Relaxed crystal structures

Co6Sn2N (Fm-3m), relaxed in r2SCAN:
{"group": "Fm-3m", "cell": {"a": 7.497}, "sites": [["Sn", "8c", 0.25, 0.25, 0.25], ["Co", "24e", 0.2506, 0, 0], ["N", "4a", 0, 0, 0]]}

Co6Ga2N (I4/mmm), relaxed in r2SCAN:
{"group": "I4/mmm", "cell": {"a": 5.24, "c": 6.952}, "sites": [["Co", "4e", 0, 0, 0.2712], ["Co", "8h", 0.2522, 0.2522, 0], ["Ga", "4d", 0, 0.5, 0.25], ["N", "2a", 0, 0, 0]]}

Co6Zn2N (Fm-3m), relaxed in r2SCAN:
{"group": "Fm-3m", "cell": {"a": 7.275}, "sites": [["Zn", "8c", 0.25, 0.25, 0.25], ["Co", "24e", 0.2612, 0, 0], ["N", "4a", 0, 0, 0]]}

Co7GeN (F-43m), relaxed in r2SCAN:
{"group": "F-43m", "cell": {"a": 7.201}, "sites": [["Ge", "4c", 0.25, 0.25, 0.25], ["Co", "4d", 0.75, 0.75, 0.75], ["Co", "24f", 0.2581, 0, 0], ["N", "4a", 0, 0, 0]]}

Co12Zn3GaN3 (R-3m), relaxed in r2SCAN:
{"group": "R-3m", "cell": {"a": 10.432, "c": 6.372}, "sites": [["Ga", "3b", 0, 0, 0.5], ["Zn", "9d", 0.5, 0, 0.5], ["Co", "18h", 0.0807, -0.0807, 0.1611], ["Co", "18g", 0.2482, 0, 0.5], ["N", "9e", 0.5, 0, 0]]}

Co24Zn7GaN6 (R-3m), relaxed in r2SCAN:
{"group": "R-3m", "cell": {"a": 10.429, "c": 12.757}, "sites": [["Ga", "3a", 0, 0, 0], ["Zn", "3b", 0, 0, 0.5], ["Zn", "9d", 0.5, 0, 0.5], ["Zn", "9e", 0.5, 0, 0], ["Co", "18h", 0.081, -0.081, 0.1691], ["Co", "18h", 0.0803, -0.0803, 0.6698], ["Co", "18f", 0.2475, 0, 0], ["Co", "18g", 0.2509, 0, 0.5], ["N", "18h", 0.1676, -0.1676, 0.083]]}

Co13Zn2GeN3 (C2/m), relaxed in r2SCAN:
{"group": "C2/m", "cell": {"a": 7.289, "b": 10.435, "c": 6.332, "beta": 125.19}, "sites": [["Co", "2c", 0, 0, 0.5], ["Ge", "2d", 0, 0.5, 0.5], ["Zn", "4e", 0.25, 0.25, 0], ["Co", "4i", 0.2345, 0, -0.0156], ["Co", "8j", 0.1259, 0.1183, 0.2508], ["Co", "8j", 0.377, 0.1217, 0.744], ["Co", "4h", 0, 0.242, 0.5], ["N", "2b", 0, 0.5, 0], ["N", "4f", 0.25, 0.25, 0.5]]}

Co12Zn3InN3 (R-3m), relaxed in r2SCAN:
{"group": "R-3m", "cell": {"a": 10.503, "c": 6.436}, "sites": [["In", "3b", 0, 0, 0.5], ["Zn", "9d", 0.5, 0, 0.5], ["Co", "18h", 0.0823, -0.0823, 0.1554], ["Co", "18g", 0.2533, 0, 0.5], ["N", "9e", 0.5, 0, 0]]}

Co12Zn3InN3 (P4mm), relaxed in r2SCAN:
{"group": "P4mm", "cell": {"a": 3.738, "c": 14.729}, "sites": [["Co", "2c", 0.5, 0, 0], ["In", "1a", 0, 0, 0.131], ["Co", "1b", 0.5, 0.5, 0.131], ["Co", "2c", 0.5, 0, 0.2643], ["N", "1b", 0.5, 0.5, 0.2612], ["Zn", "1a", 0, 0, 0.3897], ["Co", "1b", 0.5, 0.5, 0.3883], ["Co", "2c", 0.5, 0, 0.5152], ["N", "1b", 0.5, 0.5, 0.5148], ["Zn", "1a", 0, 0, 0.6397], ["Co", "1b", 0.5, 0.5, 0.6416], ["Co", "2c", 0.5, 0, 0.765], ["N", "1b", 0.5, 0.5, 0.7678], ["Zn", "1a", 0, 0, 0.8839], ["Co", "1b", 0.5, 0.5, 0.8987]]}

Co12Zn3InN3 (R3m), relaxed in r2SCAN:
{"group": "R3m", "cell": {"a": 5.252, "c": 25.832}, "sites": [["In", "3a", 0, 0, 0.1246], ["Zn", "3a", 0, 0, 0.8756], ["Zn", "3a", 0, 0, 0.2917], ["Zn", "3a", 0, 0, 0.7079], ["Co", "9b", 0.1733, -0.1733, 0.4601], ["Co", "9b", -0.1707, 0.1707, 0.5417], ["Co", "9b", -0.1642, 0.1642, 0.3742], ["Co", "9b", 0.1669, -0.1669, 0.6248], ["N", "3a", 0, 0, -0.0002], ["N", "3a", 0, 0, 0.4172], ["N", "3a", 0, 0, 0.5834]]}

Co12Zn3InN3 (Amm2), relaxed in r2SCAN:
{"group": "Amm2", "cell": {"a": 3.729, "b": 10.529, "c": 10.468}, "sites": [["In", "2b", 0.5, 0, 0.2439], ["Zn", "2b", 0.5, 0, 0.7451], ["Zn", "4e", 0.5, 0.2511, 0.0012], ["Co", "2b", 0.5, 0, -0.0102], ["Co", "4e", 0.5, 0.2559, 0.252], ["Co", "2b", 0.5, 0, 0.5], ["Co", "4d", 0, 0.1295, 0.1145], ["Co", "4d", 0, 0.12, 0.879], ["Co", "4d", 0, 0.1301, 0.3771], ["Co", "4d", 0, 0.1236, 0.6252], ["N", "4d", 0, 0.2525, 0.2485], ["N", "2a", 0, 0, 0.4992]]}
